Relaxed point defects in Sc2TiO5 (Cmc21)

Each is one defect in a periodic cell, named by the atoms that it adds and removes. Nearby atoms may have rearranged, and its site needn't be the most stable one. Unless it was free, the lattice is the bulk crystal's, which may come from another functional.

One Ti vacancy (O50Sc20Ti9, charge -3, atomic moments summing to 0.8 μB), loosely relaxed in HSE06:
79
Lattice="0 -10.1408 0 0 0 10.2424 -9.6099 -5.0704 0" pbc="T T T"
O -7.655 -13.215 0.018
Sc -7.699 -8.77 0.002
O -9.608 -8.16 0.022
O -1.954 -8.144 0.018
Sc -1.91 -3.697 0.002
Ti -7.646 -11.511 1.241
Ti -1.954 -6.442 1.241
Ti -3.815 -11.5 1.262
O 0.001 -6.911 1.333
Ti -9.606 -6.424 1.284
Ti -5.787 -6.43 1.262
O -5.724 -12.02 1.359
O -7.692 -6.944 1.379
O -3.885 -6.949 1.359
O -1.917 -1.873 1.379
O -7.685 -9.785 1.867
O -3.876 -9.778 1.87
O 0.001 -9.778 1.9
O -5.733 -4.707 1.87
O -1.924 -4.716 1.867
O -7.632 -12.474 3.061
O -5.798 -7.397 3.105
O -1.977 -7.406 3.061
O 0.001 -2.396 3.085
O -3.811 -2.327 3.106
Sc -7.706 -8.201 3.223
Sc -3.879 -8.175 3.207
Sc 0 -8.046 3.153
Sc -5.731 -3.104 3.208
Sc -1.903 -3.13 3.222
O -9.602 -14.76 4.324
O -7.603 -9.624 4.67
O -3.844 -9.591 4.652
O -2.008 -4.553 4.669
O -5.763 -4.521 4.652
O -9.609 -11.975 4.803
O -5.714 -12.143 5.01
O -3.894 -7.072 5.009
Sc -3.813 -11.52 5.142
O -7.702 -7.127 5.066
Sc -5.797 -6.45 5.141
O -1.908 -2.057 5.067
Sc -7.701 -11.596 5.154
Sc -1.906 -6.525 5.153
Sc 0.001 -1.354 5.265
Ti -7.688 -8.817 6.367
Ti -3.824 -8.752 6.378
Ti -5.788 -3.68 6.378
Ti -1.922 -3.747 6.367
O -7.485 -13.214 6.503
O -5.787 -8.227 6.495
O -2.126 -8.142 6.503
O 0.001 -3.323 6.472
O -3.82 -3.158 6.496
O -7.697 -10.524 6.998
O -3.844 -10.52 6.991
O -1.911 -5.455 6.998
O -5.764 -5.45 6.989
O 0 -0.604 6.985
O -5.706 -12.91 8.311
Sc -7.713 -12.154 8.301
Sc -3.815 -12.105 8.317
O -7.687 -7.866 8.266
O -3.902 -7.839 8.311
Sc -1.893 -7.084 8.302
Sc -5.793 -7.035 8.316
O -1.921 -2.795 8.266
Sc 0.001 -1.955 8.299
O -9.608 -12.679 8.529
O -7.579 -10.706 9.785
O -3.804 -10.691 9.79
O -9.607 -5.634 9.827
O -5.798 -5.62 9.79
O -2.024 -5.634 9.787
Sc -3.872 -8.748 10.24
Sc -0.001 -8.732 10.224
O -5.793 -8.116 10.233
Sc -5.737 -3.677 10.24
O -3.815 -3.046 10.234

One Ti vacancy (O50Sc20Ti9, charge -4), loosely relaxed in HSE06:
79
Lattice="0 -10.1408 0 0 0 10.2424 -9.6099 -5.0704 0" pbc="T T T"
O -7.66 -13.224 0.002
Sc -7.698 -8.78 0.013
Sc -3.867 -8.743 0
O -1.95 -8.153 0.002
Sc -5.744 -3.673 0
Sc -1.913 -3.71 0.013
O 0 -3.132 0.023
Ti -7.688 -11.524 1.263
Ti -3.823 -11.504 1.261
O 0 -6.909 1.321
Ti -1.914 -6.455 1.263
Ti -9.607 -6.414 1.264
Ti -5.78 -6.433 1.261
O -5.727 -12.028 1.36
O -3.883 -6.957 1.36
O -7.683 -6.945 1.367
O -1.926 -1.875 1.367
O -0.005 -9.772 1.786
O -7.695 -9.793 1.882
O -3.885 -9.778 1.869
O -5.727 -4.708 1.869
O -1.916 -4.723 1.883
O -7.628 -12.496 3.061
O -5.804 -7.386 3.106
O -1.981 -7.43 3.061
O 0 -2.395 3.056
O -3.806 -2.316 3.106
Sc -9.608 -13.25 3.241
Sc -7.722 -8.179 3.231
Sc -3.88 -8.17 3.207
Sc -5.731 -3.1 3.208
Sc -1.89 -3.108 3.231
O -9.59 -14.697 4.399
O -7.563 -9.604 4.667
O -3.857 -9.587 4.653
O -5.75 -4.516 4.653
O -2.048 -4.533 4.667
O 0 -6.764 4.76
O -5.707 -12.136 5.005
O -3.903 -7.065 5.003
Sc -7.71 -11.58 5.14
Sc -3.801 -11.516 5.143
O -7.72 -7.109 5.075
Sc -1.9 -6.509 5.139
Sc -5.809 -6.445 5.143
O -1.89 -2.037 5.074
Sc -9.609 -6.229 5.24
Ti -7.702 -8.802 6.36
Ti -3.826 -8.737 6.371
Ti -5.785 -3.666 6.371
Ti -1.908 -3.732 6.36
O -7.477 -13.195 6.501
O -5.785 -8.208 6.492
O -2.134 -8.124 6.5
O 0 -3.372 6.494
O -3.823 -3.137 6.493
O -7.684 -10.516 6.992
O -3.841 -10.509 6.992
O -5.769 -5.439 6.991
O -1.924 -5.445 6.992
O -0.005 -0.622 7.067
O -5.704 -12.902 8.312
Sc -7.713 -12.137 8.299
Sc -3.813 -12.102 8.316
O -7.67 -7.888 8.27
O -3.905 -7.833 8.311
Sc -1.895 -7.066 8.299
Sc -5.795 -7.032 8.315
O -1.94 -2.817 8.271
Sc 0 -2.01 8.293
O 0.001 -7.581 8.506
O -7.575 -10.711 9.797
O -3.811 -10.687 9.787
O -9.605 -5.669 9.791
O -5.792 -5.617 9.786
O -2.03 -5.641 9.798
Sc -0.001 -8.761 10.183
O -5.789 -8.116 10.234
O -3.82 -3.046 10.235
